Relaxed structures from a DFT study of self-trapped holes (a peroxide at charge +2) in amorphous In-Zn oxide (In:Zn = 1:5)

They can include metastable forms and reference structures, such as a clean host or a free molecule. Learned potentials proposed many of the starting structures, and made any amorphous part.

A periodic cell (In12O78Zn60, charge +2), relaxed in r2SCAN:
150
Lattice="12.2446 0 0 0 12.2446 0 0 0 12.2446" pbc="T T T"
Zn 3.743 5.954 0.048
O 9.207 11.105 0.11
O 5.83 11.119 0.407
Zn 7.424 10.181 0.461
In 9.595 6.137 0.569
Zn 7.734 3.218 0.724
O 3.949 7.892 0.792
In 5.929 0.945 0.872
Zn 11.9 1.601 0.861
O 5.707 3.115 0.975
O 0.67 6.894 1.038
O 0.783 0.03 1.161
O 10.074 8.07 1.206
O 1.033 3.007 1.268
Zn 3.979 11.016 1.274
O 3.908 0.787 1.548
Zn 11.848 8.565 1.624
O 1.287 9.624 1.579
Zn 0.353 4.936 1.652
In 5.748 6.818 1.662
Zn 2.243 7.897 1.675
Zn 2.145 1.5 1.803
O 7.837 6.361 1.929
O 10.424 1.169 2.023
O 4.093 5.381 2.029
O 10.623 5.058 2.109
In 9.642 11.384 2.17
Zn 10.225 3.149 2.441
Zn 8.55 8.162 2.446
O 7.965 10.016 2.361
O 8.285 3.166 2.57
Zn 5.017 3.737 2.73
O 11.114 10.027 2.906
O 6.308 0.62 3.009
O 4.509 10.618 3.094
In 0.771 11.124 3.073
Zn 6.494 10.892 3.211
Zn 8.107 4.997 3.337
Zn 2.777 5.696 3.518
O 5.729 7.75 3.535
O 2.196 0.439 3.55
O 0.92 5.097 3.586
O 2.617 7.67 3.571
Zn 7.78 1.658 3.741
In 4.269 0.562 3.784
Zn 4.114 8.88 3.83
Zn 11.062 5.762 3.94
O 8.995 0.095 3.989
O 6.291 4.667 4.048
Zn 10.688 1.083 4.07
O 4.176 2.665 4.129
O 11.077 2.95 4.216
O 8.888 7.926 4.358
Zn 10.513 8.972 4.463
Zn 1.188 8.136 4.748
O 12.005 12.188 4.653
Zn 5.546 6.259 4.848
Zn 7.1 8.505 4.825
Zn 0.483 3.773 4.912
O 9.346 5.115 4.885
O 11.648 7.373 4.875
O 1.261 10.06 4.959
O 6.98 10.385 5.066
Zn 1.457 0.78 5.249
O 3.753 5.535 5.338
Zn 8.702 11.247 5.531
O 7.971 2.426 5.553
Zn 9.806 3.354 5.671
Zn 6.704 3.852 5.715
O 4.19 8.923 5.843
O 4.102 11.898 5.85
Zn 8.817 6.655 5.929
O 1.635 2.597 5.963
In 3.56 3.47 5.963
O 10.185 10.09 6.035
Zn 2.75 10.322 6.131
Zn 5.417 10.464 6.09
O 6.847 7.068 6.17
Zn 12.013 10.865 6.192
O 11.853 4.658 6.497
Zn 3.459 7.144 6.452
O 1.597 7.688 6.68
In 12.043 6.61 6.946
O 0.922 0.002 7.049
Zn 7.082 1.425 7.005
O 5.26 2.293 6.955
O 10.569 2.263 7.138
O 8.199 12.079 7.226
Zn 0.226 1.781 7.261
Zn 4.431 0.572 7.54
O 6.718 4.601 7.501
O 9.998 7.096 7.495
Zn 10.128 9.032 7.658
Zn 6.245 6.506 7.936
O 5.983 10.291 8.003
O 3.357 4.152 8.085
O 11.965 9.751 8.083
O 2.826 10.064 8.139
Zn 9.498 1.042 8.155
Zn 11.332 3.895 8.184
O 4.279 7.022 8.273
Zn 5.231 3.649 8.455
Zn 8.182 3.929 8.542
Zn 4.457 8.993 8.544
Zn 7.885 10.675 8.472
Zn 1.88 11.741 8.634
In 1.361 8.633 8.684
O 3.15 0.976 8.838
O 7.85 2.053 8.755
O 5.66 11.563 8.764
O 0.45 2.715 9.015
O 0.799 6.55 8.955
Zn 2.406 2.76 9.076
Zn 2.803 5.8 9.089
O 9.84 4.536 9.214
Zn 9.406 6.525 9.331
O 9.21 9.657 9.298
O 7.404 6.552 9.529
Zn 11.128 10.756 9.536
O 10.335 0.226 9.657
Zn 11.977 1.287 10.157
O 5.888 3.635 10.248
Zn 6.756 1.763 10.287
O 5.105 9.16 10.364
O 1.098 12.165 10.376
Zn 6.431 7.812 10.778
O 1.726 8.542 10.761
Zn 5.198 11.141 10.759
Zn 3.076 0.642 10.871
Zn 6.955 5.126 10.903
O 10.412 7.033 10.928
O 5.126 0.95 11.017
Zn 10.386 3.863 11.022
O 2.439 5.518 11.015
O 2.802 2.624 11.072
In 0.452 6.712 11.12
O 11.582 9.863 11.194
Zn 3.511 8.873 11.426
In 9.714 9.052 11.439
Zn 9.434 0.607 11.491
O 10.825 2.05 11.541
Zn 4.581 3.055 11.612
Zn 1.418 3.785 11.674
O 11.99 4.767 11.68
O 3.214 10.927 11.729
O 8.624 4.542 11.831
O 5.691 6.226 11.875
O 7.774 8.477 11.943
O 7.742 1.491 11.99
In 1.067 10.703 11.951

A periodic cell (In12O78Zn60, charge +2), relaxed in HSE06:
150
Lattice="12.2446 0 0 0 12.2446 0 0 0 12.2446" pbc="T T T"
Zn 3.739 5.979 0.049
O 9.225 11.115 0.125
O 5.836 11.131 0.399
Zn 7.442 10.209 0.464
In 9.588 6.145 0.572
Zn 7.725 3.217 0.725
O 3.935 7.894 0.796
In 5.925 0.945 0.873
Zn 11.904 1.605 0.865
O 5.701 3.104 0.972
O 0.666 6.907 1.023
O 0.784 0.034 1.172
O 10.063 8.068 1.197
O 1.038 3.009 1.271
Zn 3.992 11.031 1.273
O 3.915 0.793 1.554
Zn 0.339 4.949 1.649
Zn 11.839 8.582 1.589
O 1.284 9.64 1.577
In 5.733 6.807 1.671
Zn 2.229 7.91 1.681
Zn 2.144 1.491 1.815
O 7.823 6.373 1.919
O 10.421 1.171 2.016
O 4.094 5.383 2.036
O 10.611 5.067 2.104
In 9.649 11.382 2.173
Zn 8.546 8.171 2.436
O 7.967 10.028 2.361
Zn 10.217 3.156 2.454
O 8.283 3.17 2.567
Zn 5.013 3.732 2.732
O 11.115 10.032 2.898
O 6.303 0.623 3.006
O 4.517 10.62 3.095
In 0.774 11.119 3.075
Zn 6.5 10.897 3.223
Zn 8.104 5.004 3.326
O 2.212 0.416 3.549
Zn 2.773 5.703 3.529
O 5.73 7.746 3.526
O 0.914 5.099 3.582
O 2.611 7.674 3.572
Zn 7.786 1.652 3.732
In 4.275 0.556 3.78
Zn 4.119 8.877 3.827
Zn 11.06 5.764 3.941
O 9.002 0.09 3.983
Zn 10.7 1.076 4.048
O 6.292 4.668 4.046
O 4.18 2.652 4.138
O 11.077 2.945 4.216
O 8.89 7.933 4.347
Zn 10.518 8.972 4.463
O 12.021 12.191 4.633
Zn 5.547 6.258 4.84
Zn 1.188 8.137 4.76
Zn 7.101 8.495 4.822
Zn 0.482 3.775 4.91
O 9.341 5.117 4.883
O 11.647 7.371 4.884
O 1.261 10.06 4.958
O 6.981 10.373 5.074
Zn 1.471 0.775 5.242
O 3.758 5.523 5.345
O 7.971 2.422 5.547
Zn 8.706 11.243 5.529
Zn 9.807 3.348 5.661
Zn 6.736 3.866 5.707
O 4.192 8.915 5.84
O 4.105 11.89 5.846
O 1.648 2.598 5.945
Zn 8.833 6.668 5.921
In 3.568 3.462 5.963
O 10.198 10.092 6.035
Zn 2.755 10.31 6.131
Zn 5.418 10.456 6.095
O 6.854 7.058 6.164
Zn 12.018 10.875 6.18
O 11.858 4.66 6.502
Zn 3.454 7.14 6.458
O 1.588 7.674 6.688
In 12.045 6.601 6.942
O 0.916 0.011 7.038
Zn 7.088 1.432 7.003
O 5.25 2.277 6.961
O 10.565 2.266 7.14
Zn 0.228 1.794 7.243
O 8.202 12.076 7.223
Zn 4.416 0.565 7.54
O 6.723 4.594 7.498
O 10.017 7.103 7.495
Zn 10.162 9.039 7.667
Zn 6.253 6.499 7.931
O 5.979 10.305 8.022
O 3.357 4.137 8.081
O 11.98 9.765 8.111
O 2.809 10.045 8.137
Zn 9.496 1.039 8.158
Zn 11.323 3.89 8.184
O 4.28 7.018 8.271
Zn 5.236 3.645 8.446
Zn 4.445 8.99 8.55
Zn 7.894 10.669 8.465
Zn 8.176 3.914 8.555
Zn 1.856 11.726 8.626
In 1.352 8.62 8.683
O 3.131 0.952 8.839
O 7.845 2.043 8.755
O 5.653 11.544 8.753
O 0.447 2.708 9.001
O 0.793 6.546 8.952
Zn 2.402 2.744 9.072
Zn 2.801 5.79 9.089
O 9.834 4.533 9.217
Zn 9.407 6.523 9.333
O 9.224 9.659 9.296
O 7.4 6.555 9.532
Zn 11.137 10.756 9.575
O 10.328 0.226 9.663
Zn 11.966 1.289 10.144
O 5.899 3.639 10.242
Zn 6.763 1.769 10.302
O 5.087 9.159 10.366
O 1.071 12.145 10.371
O 1.721 8.514 10.743
Zn 6.429 7.822 10.787
Zn 5.189 11.139 10.76
Zn 3.066 0.638 10.861
Zn 6.946 5.141 10.915
O 10.41 7.032 10.936
O 5.123 0.954 11.02
Zn 10.389 3.876 11.034
O 2.445 5.51 11.018
O 2.797 2.616 11.064
In 0.459 6.704 11.116
O 11.581 9.863 11.241
Zn 3.492 8.882 11.43
In 9.715 9.047 11.436
Zn 9.443 0.616 11.506
O 10.835 2.058 11.542
Zn 4.59 3.021 11.591
Zn 1.431 3.788 11.688
O 12 4.775 11.684
O 3.198 10.932 11.733
O 8.622 4.554 11.843
O 5.69 6.244 11.89
O 7.778 8.517 11.918
O 7.737 1.487 11.999
In 1.06 10.726 11.967

A periodic cell (In12O78Zn60, charge +1, net moment 1 μB), relaxed in r2SCAN:
150
Lattice="12.2446 0 0 0 12.2446 0 0 0 12.2446" pbc="T T T"
Zn 3.725 5.952 0.038
O 9.189 11.137 0.104
Zn 7.407 10.208 0.445
O 5.823 11.164 0.415
In 9.583 6.157 0.55
Zn 7.733 3.199 0.659
O 3.923 7.878 0.776
In 5.927 0.985 0.918
Zn 11.905 1.601 0.868
O 5.715 3.15 0.989
O 0.642 6.907 1.026
O 0.803 0.046 1.186
O 10.051 8.094 1.182
O 1.034 3.015 1.27
Zn 3.968 11.061 1.279
O 3.907 0.813 1.62
Zn 0.337 4.948 1.64
In 5.737 6.807 1.633
Zn 11.82 8.588 1.609
O 1.265 9.632 1.578
Zn 2.219 7.902 1.66
Zn 2.15 1.522 1.858
O 7.829 6.362 1.911
O 10.437 1.17 2.039
O 4.077 5.374 2.028
O 10.61 5.071 2.097
In 9.63 11.394 2.163
O 7.954 10.029 2.34
Zn 10.229 3.157 2.446
Zn 8.529 8.173 2.428
O 8.289 3.155 2.52
Zn 5.007 3.727 2.742
O 11.108 10.044 2.905
O 6.313 0.629 3.034
O 4.491 10.629 3.088
In 0.775 11.124 3.092
Zn 6.477 10.888 3.203
Zn 8.101 4.982 3.306
Zn 2.759 5.699 3.519
O 2.593 7.67 3.548
O 5.722 7.745 3.498
O 2.213 0.429 3.604
O 0.899 5.1 3.579
Zn 7.793 1.673 3.74
Zn 4.106 8.877 3.798
In 4.294 0.534 3.867
Zn 11.068 5.784 3.926
O 8.995 0.096 3.996
O 6.294 4.646 4.038
Zn 10.683 1.078 4.085
O 4.166 2.647 4.142
O 11.087 2.945 4.217
O 8.882 7.934 4.334
Zn 10.502 8.982 4.46
O 12.004 12.185 4.674
Zn 5.51 6.244 4.797
Zn 1.204 8.158 4.766
Zn 7.087 8.495 4.829
Zn 0.479 3.795 4.933
O 9.353 5.121 4.852
O 11.651 7.395 4.864
O 1.292 10.083 4.986
O 6.963 10.377 5.021
Zn 1.436 0.788 5.28
O 3.734 5.518 5.33
O 7.991 2.467 5.533
Zn 8.667 11.229 5.539
Zn 9.825 3.373 5.676
Zn 6.737 3.905 5.738
O 4.153 8.887 5.774
Zn 8.817 6.657 5.901
O 1.623 2.608 5.977
In 3.578 3.442 5.985
O 10.181 10.097 6.022
O 4.251 11.847 5.964
O 6.84 7.003 6.092
Zn 2.821 10.35 6.132
Zn 5.502 10.325 6.236
Zn 12.019 10.842 6.222
O 11.825 4.697 6.498
Zn 3.459 7.143 6.456
O 1.586 7.683 6.684
Zn 7.127 1.442 6.98
O 5.284 2.29 6.969
In 12.002 6.659 6.955
O 0.92 0.001 7.078
O 10.572 2.268 7.146
O 8.192 12.066 7.212
Zn 0.214 1.775 7.284
O 6.737 4.641 7.517
O 9.957 7.147 7.482
Zn 4.671 0.492 7.717
Zn 9.991 9.109 7.68
O 6.247 9.551 7.811
Zn 6.269 6.594 7.905
Zn 9.484 1.007 8.138
O 3.361 4.142 8.085
O 11.932 9.731 8.08
Zn 11.341 3.904 8.185
O 2.867 10.056 8.151
O 4.255 6.999 8.279
Zn 5.251 3.672 8.445
Zn 4.548 8.986 8.546
Zn 8.171 3.928 8.587
Zn 7.553 10.751 8.581
Zn 1.933 11.748 8.634
In 1.369 8.655 8.672
O 3.223 0.949 8.848
O 7.878 2.064 8.752
O 0.472 2.731 9.019
O 0.778 6.571 8.954
Zn 2.44 2.727 9.064
Zn 2.802 5.803 9.08
O 6.057 11.977 9.13
O 9.851 4.558 9.21
Zn 9.391 6.538 9.314
O 9.137 9.795 9.299
O 7.395 6.566 9.529
Zn 11.07 10.764 9.506
O 10.373 0.273 9.653
Zn 11.991 1.308 10.167
Zn 6.646 1.526 10.152
O 5.917 3.584 10.226
O 5.086 9.196 10.404
O 1.132 12.201 10.385
Zn 6.42 7.831 10.754
O 1.697 8.573 10.763
Zn 5.237 11.171 10.757
Zn 3.044 0.663 10.906
Zn 6.932 5.111 10.869
O 10.396 7.065 10.908
Zn 10.377 3.869 11.016
O 2.412 5.54 11.006
O 2.785 2.665 11.065
In 0.432 6.736 11.106
O 5.006 1.059 11.173
O 11.552 9.913 11.192
Zn 9.406 0.628 11.447
Zn 3.487 8.9 11.43
In 9.675 9.09 11.393
O 10.822 2.064 11.558
Zn 4.597 3.069 11.6
Zn 1.399 3.806 11.659
O 11.975 4.785 11.681
O 8.619 4.559 11.81
O 5.673 6.22 11.848
O 3.197 10.94 11.753
O 7.69 1.479 11.907
O 7.748 8.495 11.94
In 1.051 10.719 11.948

A periodic cell (In12O78Zn60, charge +1, net moment 1 μB), relaxed in HSE06:
150
Lattice="12.2446 0 0 0 12.2446 0 0 0 12.2446" pbc="T T T"
Zn 3.727 5.989 0.04
O 9.215 11.143 0.12
Zn 7.432 10.229 0.447
O 5.834 11.164 0.386
In 9.579 6.166 0.565
Zn 7.722 3.226 0.707
O 3.912 7.888 0.794
In 5.921 0.974 0.893
Zn 11.91 1.619 0.876
O 5.703 3.133 0.984
O 0.64 6.919 1.014
O 0.792 0.052 1.192
O 10.046 8.09 1.183
O 1.045 3.023 1.277
Zn 3.99 11.065 1.264
O 3.918 0.815 1.598
Zn 0.329 4.96 1.641
Zn 11.817 8.608 1.574
O 1.265 9.652 1.576
In 5.721 6.799 1.661
Zn 2.204 7.917 1.671
Zn 2.15 1.506 1.848
O 7.816 6.374 1.915
O 10.428 1.182 2.026
O 4.08 5.378 2.039
O 10.604 5.079 2.097
In 9.638 11.396 2.168
O 7.96 10.04 2.338
Zn 8.527 8.183 2.428
Zn 10.216 3.167 2.461
O 8.283 3.174 2.555
Zn 5.003 3.727 2.745
O 11.107 10.049 2.897
O 6.305 0.632 3.014
O 4.504 10.625 3.076
In 0.772 11.125 3.09
Zn 6.487 10.899 3.207
Zn 8.095 5.004 3.325
Zn 2.759 5.705 3.534
O 5.721 7.74 3.507
O 2.222 0.411 3.585
O 0.896 5.103 3.58
O 2.586 7.673 3.554
Zn 7.79 1.66 3.735
In 4.289 0.534 3.83
Zn 4.108 8.877 3.797
Zn 11.063 5.78 3.934
O 9 0.094 3.982
O 6.287 4.656 4.049
Zn 10.695 1.077 4.06
O 4.178 2.639 4.155
O 11.077 2.948 4.223
O 8.879 7.942 4.334
Zn 10.507 8.98 4.459
O 12.016 12.194 4.649
Zn 5.52 6.25 4.82
Zn 1.195 8.155 4.772
Zn 7.085 8.496 4.832
Zn 0.472 3.794 4.929
O 9.348 5.129 4.87
O 11.645 7.389 4.876
O 1.274 10.079 4.975
O 6.969 10.378 5.025
Zn 1.458 0.778 5.266
O 3.74 5.511 5.344
O 7.978 2.444 5.54
Zn 8.682 11.229 5.532
Zn 9.806 3.362 5.665
Zn 6.72 3.868 5.727
O 4.152 8.888 5.775
Zn 8.824 6.676 5.909
O 4.193 11.859 5.912
O 1.633 2.607 5.954
In 3.572 3.438 5.982
O 10.197 10.094 6.024
O 6.843 7.023 6.124
Zn 2.801 10.33 6.127
Zn 5.47 10.368 6.18
Zn 12.019 10.862 6.202
O 11.843 4.696 6.507
Zn 3.448 7.147 6.46
O 1.574 7.678 6.692
Zn 7.118 1.421 6.994
O 5.272 2.271 6.971
In 12.01 6.645 6.951
O 0.907 0.015 7.06
O 10.562 2.282 7.15
O 8.221 12.07 7.208
Zn 0.214 1.794 7.256
O 6.731 4.617 7.507
O 9.983 7.146 7.492
Zn 4.598 0.477 7.668
Zn 10.06 9.106 7.689
O 6.188 9.663 7.825
Zn 6.252 6.549 7.918
Zn 9.493 1.012 8.146
O 3.362 4.126 8.08
O 11.952 9.755 8.113
O 2.832 10.042 8.142
Zn 11.333 3.905 8.187
O 4.256 7 8.276
Zn 5.249 3.652 8.441
Zn 8.175 3.914 8.564
Zn 4.505 8.995 8.561
Zn 7.65 10.74 8.56
Zn 1.892 11.735 8.624
In 1.353 8.64 8.678
O 3.188 0.933 8.838
O 7.859 2.049 8.758
O 5.91 11.717 8.936
O 0.464 2.725 9
O 0.776 6.564 8.952
Zn 2.428 2.717 9.063
Zn 2.802 5.793 9.082
O 9.837 4.551 9.214
Zn 9.393 6.535 9.325
O 9.18 9.774 9.309
O 7.39 6.569 9.532
Zn 11.095 10.77 9.559
O 10.361 0.272 9.666
Zn 11.985 1.312 10.154
O 5.907 3.638 10.236
Zn 6.727 1.708 10.262
O 5.064 9.173 10.408
O 1.098 12.176 10.374
O 1.698 8.537 10.747
Zn 5.244 11.166 10.729
Zn 6.418 7.843 10.773
Zn 3.071 0.647 10.873
Zn 6.935 5.149 10.9
O 10.398 7.057 10.924
Zn 10.383 3.889 11.033
O 2.43 5.526 11.01
O 5.08 1.028 11.098
O 2.787 2.637 11.057
In 0.447 6.721 11.105
O 11.562 9.903 11.245
Zn 3.47 8.908 11.44
In 9.691 9.078 11.401
Zn 9.438 0.639 11.487
O 10.844 2.078 11.555
Zn 4.593 3.034 11.589
Zn 1.422 3.8 11.679
O 11.993 4.789 11.681
O 3.182 10.948 11.746
O 8.619 4.572 11.836
O 5.68 6.248 11.883
O 7.766 8.527 11.916
O 7.727 1.499 11.979
In 1.049 10.751 11.965
